Relaxed structures from a DFT study of interstitial Mg at the perfect basal screw dislocation in GaN (P63mc)

They can include metastable forms and reference structures, such as a clean host or a free molecule. Learned potentials proposed many of the starting structures, and made any amorphous part.

The defect in the dipole's cell (Ga288MgN288, charge +2), relaxed in r2SCAN:
577
Lattice="16.6421 -15.5336 1.5917 16.5744 15.5336 -1.592 0 0 12.7345" pbc="T T T"
N 23.281 7.392 -0.719
Ga 10.365 8.081 -0.622
N 12.207 7.454 -0.467
Ga 21.439 8.078 -0.517
N 21.443 10.029 -0.499
Ga 12.216 10.657 -0.487
N 21.434 4.829 -0.385
Ga 12.218 5.502 -0.405
N 17.74 7.452 -0.398
Ga 15.898 8.088 -0.39
N 15.903 10.038 -0.402
Ga 17.742 10.675 -0.397
N 15.9 4.862 -0.293
Ga 17.732 5.505 -0.297
N 17.738 12.625 -0.33
Ga 15.902 13.259 -0.31
N 12.198 2.268 -0.165
N 17.685 2.264 -0.069
Ga 15.862 2.913 -0.108
Ga 21.291 2.878 -0.085
N 22.964 2.072 0.095
N 25.963 2.214 0.137
Ga 29.757 2.909 0.131
N 15.902 -0.324 0.166
Ga 12.231 0.323 0.194
Ga 17.725 0.315 0.162
N 3.865 2.272 0.199
Ga 15.914 -2.272 0.318
N 21.37 -0.402 0.288
N 12.241 -2.91 0.393
N 17.752 -2.917 0.353
N 10.421 -0.318 0.383
Ga 10.408 -2.259 0.531
Ga 21.414 -2.33 0.462
Ga 23.167 0.213 0.538
N 10.406 -5.482 0.643
Ga 7.61 2.906 0.561
N 7.614 4.855 0.613
Ga 26.053 5.5 0.581
Ga 23.302 -4.858 0.675
N 23.287 -2.89 0.664
N 27.011 -5.493 0.942
Ga 6.699 -4.84 0.93
Ga 24.201 8.082 0.853
N 6.69 -2.892 0.959
N 24.22 4.834 0.982
Ga 9.444 5.491 0.973
N 9.431 7.447 0.958
Ga 27.027 -2.31 1.071
N 20.507 7.445 1.093
Ga 13.136 8.082 1.132
N 13.141 10.033 1.111
Ga 20.507 10.676 1.108
N 28.859 -2.924 1.193
Ga 4.855 -2.267 1.17
N 27.052 -0.352 1.234
N 13.145 4.862 1.212
Ga 20.494 5.5 1.212
N 14.977 7.452 1.203
Ga 18.662 8.089 1.184
N 18.669 10.037 1.186
Ga 14.981 10.668 1.191
Ga 6.645 0.354 1.31
N 9.39 2.254 1.254
Ga 24.04 2.934 1.291
N 18.66 4.863 1.302
Ga 14.978 5.502 1.285
N 14.981 12.619 1.268
Ga 18.663 13.263 1.269
N 4.838 -0.32 1.382
N 32.54 -0.324 1.428
Ga 28.87 0.306 1.385
Ga 13.122 2.915 1.42
Ga 1.156 0.323 1.462
N 14.951 2.271 1.5
N 20.371 2.251 1.539
Ga 18.578 2.913 1.514
N 15.003 -13.271 1.686
Ga 18.689 -12.616 1.735
Ga 14.981 0.321 1.74
N 28.791 2.257 1.695
N 13.16 -0.32 1.803
N 18.641 -0.337 1.785
Ga 20.455 0.311 1.825
Ga 4.798 2.925 1.832
Ga 26.967 2.905 1.789
N 13.187 -10.681 1.943
N 18.702 -10.666 1.899
Ga 15.028 -10.031 1.894
N 14.997 -2.911 1.923
Ga 18.666 -2.284 1.942
Ga 20.538 -10.025 1.995
N 15.008 -8.085 1.981
Ga 13.177 -7.439 2.042
Ga 18.692 -7.448 2.008
N 18.687 -5.5 2.01
Ga 15.006 -4.857 1.995
Ga 13.162 -2.265 1.962
Ga 9.44 0.327 1.965
N 6.591 2.243 2.022
N 20.533 -8.077 2.1
N 13.167 -5.496 2.067
Ga 20.526 -4.878 2.098
N 20.506 -2.929 2.062
N 24.273 -0.348 2.139
N 27 4.839 2.113
N 9.465 -8.092 2.199
Ga 9.469 -4.843 2.246
N 9.458 -2.9 2.163
Ga 6.665 5.486 2.196
Ga 24.234 -7.455 2.31
N 24.237 -5.495 2.287
Ga 24.239 -2.299 2.284
N 7.633 -5.503 2.493
Ga 26.079 -4.879 2.529
Ga 7.637 -2.248 2.541
N 23.269 7.453 2.482
N 26.069 -2.923 2.617
N 10.388 4.855 2.606
Ga 23.248 5.525 2.579
Ga 10.367 8.076 2.565
N 12.209 7.451 2.718
Ga 21.423 8.098 2.669
N 21.437 10.041 2.687
Ga 12.215 10.659 2.696
N 3.925 -2.908 2.759
Ga 29.79 -2.285 2.809
N 7.682 -0.309 2.754
Ga 26.05 0.292 2.802
Ga 10.373 2.912 2.846
N 21.434 4.861 2.809
Ga 12.219 5.5 2.78
N 17.743 7.454 2.787
Ga 15.899 8.088 2.794
N 15.905 10.037 2.782
Ga 17.743 10.675 2.786
N 23.129 2.211 2.938
N 15.903 4.864 2.892
Ga 17.735 5.507 2.888
N 17.74 12.625 2.854
Ga 15.904 13.258 2.874
N 2.081 -0.321 3.03
N 29.798 -0.33 2.954
Ga 3.905 0.338 3.021
Ga 31.628 0.314 3.037
N 12.197 2.268 3.022
N 17.686 2.267 3.128
Ga 15.863 2.914 3.083
Ga 21.335 2.909 3.056
N 17.764 -13.266 3.3
Ga 15.942 -12.622 3.291
Ga 17.725 0.319 3.349
Ga 29.77 2.913 3.29
N 15.903 -0.323 3.352
Ga 12.23 0.324 3.379
N 3.865 2.272 3.381
N 26.01 2.259 3.404
N 15.945 -10.675 3.469
Ga 17.782 -10.029 3.495
N 17.751 -2.912 3.54
Ga 15.913 -2.271 3.502
N 21.43 -0.333 3.46
N 21.466 -10.659 3.588
Ga 12.264 -10.029 3.553
N 12.239 -8.084 3.634
N 17.77 -8.082 3.592
Ga 15.934 -7.443 3.573
N 15.926 -5.497 3.587
Ga 17.764 -4.862 3.594
N 12.238 -2.912 3.577
Ga 21.442 -2.289 3.643
N 10.42 -0.317 3.567
Ga 23.24 0.311 3.602
Ga 21.464 -7.453 3.709
N 21.464 -5.5 3.701
Ga 12.243 -4.854 3.662
Ga 10.408 -2.257 3.713
Ga 7.609 2.906 3.745
Ga 10.406 -7.433 3.775
N 10.402 -5.492 3.82
N 7.614 4.855 3.798
Ga 26.081 5.525 3.753
N 23.302 -8.092 3.881
Ga 23.3 -4.868 3.863
N 23.286 -2.908 3.856
Ga 24.212 8.111 4.041
N 27.015 -5.503 4.131
Ga 6.699 -4.844 4.108
N 6.691 -2.895 4.141
Ga 24.285 2.95 4.146
N 9.432 7.444 4.143
Ga 27.027 -2.29 4.235
N 24.247 4.877 4.158
Ga 9.443 5.49 4.157
N 20.506 7.456 4.283
Ga 13.137 8.084 4.316
N 13.141 10.035 4.295
Ga 20.504 10.683 4.294
N 28.858 -2.921 4.375
Ga 4.855 -2.27 4.351
N 27.05 -0.33 4.36
N 9.389 2.255 4.439
N 13.147 4.862 4.397
Ga 20.491 5.512 4.399
N 14.978 7.453 4.387
Ga 18.659 8.094 4.371
N 18.668 10.041 4.371
Ga 14.981 10.669 4.374
Ga 6.644 0.354 4.493
N 18.667 4.864 4.488
Ga 14.98 5.503 4.47
N 14.98 12.62 4.452
Ga 18.662 13.265 4.453
N 4.838 -0.321 4.565
N 32.544 -0.324 4.614
Ga 1.159 0.323 4.646
Ga 28.877 0.301 4.552
Ga 13.125 2.916 4.607
N 14.956 2.272 4.689
N 20.448 2.271 4.695
Ga 18.621 2.913 4.686
N 15.014 -13.27 4.86
Ga 18.689 -12.616 4.915
Ga 14.982 0.323 4.924
N 28.87 2.252 4.874
Ga 27.093 2.931 4.947
N 13.161 -0.319 4.987
N 18.669 -0.324 4.961
Ga 20.488 0.326 5.001
Ga 4.797 2.926 5.015
N 13.19 -10.677 5.115
N 18.702 -10.667 5.08
Ga 15.03 -10.029 5.071
N 14.997 -2.909 5.106
Ga 13.162 -2.264 5.144
Ga 18.676 -2.276 5.121
Ga 9.44 0.328 5.149
Ga 20.538 -10.026 5.178
N 15.009 -8.083 5.162
Ga 13.176 -7.437 5.216
Ga 18.695 -7.444 5.191
N 13.167 -5.494 5.247
N 18.692 -5.494 5.193
Ga 15.006 -4.856 5.177
N 20.518 -2.909 5.234
N 6.589 2.243 5.206
N 20.532 -8.078 5.284
Ga 20.53 -4.865 5.275
N 9.461 -2.895 5.345
N 24.295 -0.318 5.279
N 27.029 4.862 5.289
N 9.472 -8.074 5.384
Ga 9.474 -4.837 5.425
Ga 24.244 -2.28 5.448
Ga 6.664 5.488 5.38
Ga 24.236 -7.456 5.495
N 24.242 -5.496 5.472
N 7.637 -5.483 5.68
Ga 26.081 -4.869 5.708
Ga 7.638 -2.246 5.722
Ga 23.249 5.543 5.729
N 23.276 7.465 5.663
Ga 10.366 8.08 5.748
N 26.074 -2.909 5.79
N 10.388 4.856 5.79
N 3.925 -2.903 5.944
N 7.683 -0.307 5.937
Ga 26.086 0.281 5.937
N 12.208 7.454 5.901
Ga 21.423 8.107 5.856
N 21.439 10.049 5.872
Ga 12.214 10.662 5.88
Ga 29.789 -2.285 5.991
N 23.158 2.188 6.018
Ga 10.373 2.913 6.03
N 21.451 4.877 5.997
Ga 12.219 5.502 5.964
N 17.741 7.453 5.971
Ga 15.898 8.088 5.978
N 15.904 10.038 5.966
Ga 17.741 10.678 5.97
N 17.739 12.627 6.038
N 29.794 -0.331 6.135
N 15.908 4.862 6.076
Ga 17.738 5.504 6.072
Ga 15.902 13.259 6.059
N 2.081 -0.319 6.216
Ga 3.905 0.34 6.204
Ga 31.628 0.313 6.22
N 12.197 2.269 6.205
Ga 21.388 2.93 6.236
N 17.725 2.271 6.304
Ga 15.887 2.913 6.263
N 17.768 -13.265 6.482
Ga 15.946 -12.621 6.47
N 15.913 -0.319 6.531
Ga 17.737 0.321 6.525
N 26.16 2.251 6.534
Ga 29.803 2.915 6.481
N 15.945 -10.673 6.649
N 21.446 -0.323 6.638
Ga 12.231 0.325 6.563
N 3.864 2.273 6.565
Ga 12.293 -10.014 6.733
Ga 17.783 -10.028 6.676
N 17.756 -2.908 6.717
Ga 15.918 -2.268 6.682
Ga 23.259 0.321 6.741
N 21.465 -10.658 6.772
N 12.25 -8.073 6.818
N 17.77 -8.081 6.773
Ga 15.935 -7.441 6.754
N 15.928 -5.494 6.769
Ga 17.766 -4.859 6.775
Ga 12.249 -4.848 6.845
N 12.241 -2.908 6.76
Ga 21.448 -2.283 6.822
N 10.421 -0.314 6.75
Ga 21.464 -7.45 6.89
N 21.467 -5.496 6.878
Ga 10.41 -2.253 6.896
Ga 7.609 2.907 6.929
Ga 24.499 3.066 6.85
Ga 26.144 5.569 6.931
Ga 10.421 -7.415 6.952
N 10.407 -5.479 7.002
Ga 23.303 -4.861 7.04
N 23.293 -2.897 7.027
N 7.614 4.857 6.981
N 23.303 -8.09 7.065
Ga 24.22 8.137 7.216
N 27.013 -5.496 7.313
Ga 6.699 -4.828 7.292
N 6.69 -2.883 7.324
N 24.291 4.89 7.323
Ga 9.443 5.493 7.34
N 9.43 7.449 7.326
Ga 27.025 -2.286 7.413
Ga 4.854 -2.263 7.535
N 27.038 -0.322 7.539
N 20.503 7.457 7.465
Ga 13.136 8.085 7.499
N 13.139 10.037 7.478
Ga 20.501 10.692 7.477
N 28.855 -2.916 7.559
N 9.389 2.255 7.622
N 13.147 4.863 7.58
Ga 20.49 5.511 7.587
N 14.977 7.453 7.57
Ga 18.656 8.095 7.554
N 18.667 10.042 7.554
Ga 14.98 10.67 7.559
N 14.977 12.621 7.636
Ga 18.66 13.268 7.638
N 4.838 -0.316 7.749
Ga 28.875 0.297 7.735
Ga 6.644 0.356 7.677
N 18.672 4.861 7.671
Ga 14.98 5.502 7.651
N 32.541 -0.324 7.8
Ga 1.157 0.324 7.832
Ga 13.129 2.916 7.786
N 14.96 2.271 7.862
N 20.509 2.274 7.891
Ga 18.654 2.91 7.873
N 15.036 -13.272 8.048
Ga 18.688 -12.615 8.099
N 18.67 -0.323 8.139
Ga 14.988 0.323 8.104
N 28.896 2.248 8.063
N 13.165 -0.316 8.169
Ga 20.485 0.323 8.175
Ga 4.796 2.926 8.199
Ga 27.136 2.924 8.154
N 13.201 -10.675 8.301
N 18.701 -10.665 8.264
Ga 15.04 -10.027 8.257
N 15.014 -8.081 8.345
N 15 -2.907 8.287
Ga 13.165 -2.262 8.327
Ga 18.677 -2.278 8.301
Ga 9.44 0.329 8.334
Ga 20.538 -10.024 8.361
Ga 13.184 -7.43 8.402
Ga 18.693 -7.446 8.373
N 13.17 -5.489 8.431
N 18.69 -5.497 8.375
Ga 15.01 -4.853 8.36
N 20.516 -2.921 8.403
N 6.589 2.245 8.389
N 20.533 -8.075 8.467
Ga 20.529 -4.872 8.452
N 9.462 -2.887 8.527
N 24.265 -0.299 8.45
N 27.041 4.86 8.475
N 9.484 -8.048 8.566
Ga 9.479 -4.825 8.607
Ga 24.238 -2.279 8.621
Ga 6.664 5.489 8.563
Ga 24.234 -7.45 8.678
N 24.239 -5.486 8.656
N 23.264 7.518 8.822
N 7.642 -5.465 8.86
Ga 26.078 -4.864 8.889
Ga 7.638 -2.244 8.908
Ga 23.202 5.629 8.912
Ga 10.365 8.084 8.931
N 26.066 -2.899 8.969
N 10.388 4.857 8.972
Ga 21.407 8.128 9.036
N 3.923 -2.897 9.127
N 7.682 -0.305 9.122
Ga 26.055 0.289 9.109
Ga 12.218 5.503 9.146
N 12.205 7.455 9.083
N 15.904 10.039 9.15
N 21.433 10.062 9.054
Ga 12.211 10.664 9.064
Ga 29.786 -2.284 9.177
Ga 10.374 2.913 9.212
N 21.448 4.861 9.176
N 17.741 7.453 9.154
Ga 15.898 8.088 9.161
Ga 17.742 10.678 9.155
N 17.738 12.627 9.222
Ga 15.901 13.259 9.243
N 29.787 -0.329 9.322
N 15.905 4.862 9.257
Ga 17.736 5.504 9.254
N 2.079 -0.318 9.401
Ga 3.904 0.34 9.389
Ga 31.622 0.313 9.406
N 12.198 2.269 9.385
Ga 15.881 2.912 9.437
N 17.714 2.266 9.47
Ga 21.376 2.905 9.504
Ga 24.483 3.327 9.471
N 17.77 -13.264 9.67
Ga 15.949 -12.622 9.664
N 15.913 -0.321 9.713
Ga 12.232 0.325 9.745
Ga 17.739 0.317 9.708
N 26.067 2.276 9.696
Ga 29.792 2.917 9.687
N 15.945 -10.674 9.839
N 21.379 -0.37 9.821
N 23.115 2.16 9.759
N 3.864 2.273 9.75
Ga 12.308 -10.011 9.922
Ga 17.783 -10.03 9.862
Ga 15.936 -7.441 9.94
N 12.243 -2.904 9.943
N 17.756 -2.912 9.897
Ga 15.918 -2.269 9.866
N 10.422 -0.315 9.935
Ga 23.166 0.231 9.896
N 21.465 -10.657 9.955
N 12.254 -8.071 10
N 17.77 -8.082 9.956
N 15.927 -5.495 9.953
Ga 17.766 -4.862 9.958
Ga 12.253 -4.843 10.03
Ga 21.422 -2.317 10.008
Ga 10.431 -7.397 10.143
Ga 21.466 -7.448 10.073
N 21.469 -5.492 10.062
Ga 10.41 -2.254 10.082
Ga 7.61 2.907 10.112
Ga 26.136 5.597 10.12
N 23.303 -8.088 10.248
N 10.41 -5.467 10.185
Ga 23.304 -4.85 10.228
N 23.293 -2.873 10.217
N 7.614 4.856 10.164
N 24.29 4.962 10.385
Ga 24.212 8.104 10.42
N 27.009 -5.49 10.497
Ga 6.701 -4.834 10.482
N 6.691 -2.887 10.51
Ga 9.443 5.492 10.523
N 9.43 7.448 10.508
Ga 27.019 -2.283 10.593
N 20.504 7.451 10.643
N 28.848 -2.915 10.743
Ga 4.854 -2.266 10.721
N 27.024 -0.315 10.717
Ga 13.136 8.084 10.681
Ga 18.659 8.092 10.738
N 13.139 10.035 10.66
N 18.668 10.04 10.738
Ga 14.979 10.671 10.742
Ga 20.504 10.684 10.668
N 9.39 2.255 10.805
N 13.145 4.863 10.762
Ga 14.979 5.502 10.834
Ga 20.489 5.505 10.772
N 14.976 7.452 10.753
N 14.974 12.623 10.819
Ga 18.661 13.265 10.821
N 4.838 -0.319 10.933
Ga 28.862 0.312 10.915
Ga 6.644 0.355 10.861
N 18.662 4.86 10.853
N 32.538 -0.324 10.985
Ga 1.154 0.324 11.016
N 14.957 2.271 11.041
Ga 13.126 2.915 10.967
N 20.4 2.24 11.077
Ga 18.598 2.908 11.059
N 15.026 -13.271 11.241
N 28.824 2.263 11.244
Ga 18.688 -12.615 11.287
N 18.65 -0.337 11.331
Ga 14.986 0.322 11.287
N 18.701 -10.665 11.45
Ga 15.038 -10.027 11.446
N 13.163 -0.318 11.352
Ga 20.47 0.299 11.384
Ga 4.798 2.926 11.383
Ga 27.038 2.951 11.386
N 13.197 -10.673 11.496
Ga 20.538 -10.024 11.546
N 15.012 -8.082 11.531
Ga 15.009 -4.855 11.545
N 15 -2.909 11.471
Ga 13.165 -2.263 11.512
Ga 18.666 -2.286 11.489
Ga 9.44 0.328 11.517
Mg 24.36 1.916 11.511
N 20.533 -8.074 11.65
Ga 13.182 -7.432 11.592
Ga 18.691 -7.45 11.558
N 13.168 -5.491 11.617
N 18.685 -5.502 11.559
Ga 20.523 -4.885 11.639
N 20.503 -2.939 11.593
N 6.59 2.244 11.573
N 9.492 -8.027 11.745
N 9.46 -2.897 11.713
N 24.264 -0.247 11.699
N 27.008 4.87 11.669
Ga 6.665 5.488 11.746
N 24.239 -5.487 11.837
Ga 9.475 -4.839 11.798
Ga 24.234 -2.251 11.825
Ga 24.235 -7.45 11.861
N 7.636 -5.487 12.05
Ga 26.075 -4.857 12.075
Ga 7.638 -2.247 12.093
Ga 23.268 5.425 12.099
N 26.065 -2.885 12.159
N 10.388 4.856 12.155
N 3.924 -2.903 12.314
N 7.682 -0.307 12.306
Ga 29.781 -2.28 12.359
Ga 26.154 0.216 12.386
Ga 10.374 2.913 12.395
N 29.774 -0.323 12.503
N 2.08 -0.32 12.583
Ga 3.905 0.339 12.572
Ga 31.614 0.313 12.589
N 17.765 -13.265 12.856
Ga 15.943 -12.623 12.852
N 15.944 -10.675 13.025
Ga 17.782 -10.03 13.048
N 21.465 -10.657 13.139
Ga 12.284 -10.016 13.115
N 17.769 -8.083 13.142
Ga 15.934 -7.444 13.126
N 15.925 -5.497 13.139
Ga 17.764 -4.865 13.144
N 12.247 -8.076 13.187
Ga 12.248 -4.85 13.216
Ga 21.464 -7.45 13.26
Ga 10.418 -7.419 13.344
N 21.465 -5.495 13.251
N 23.302 -8.09 13.43
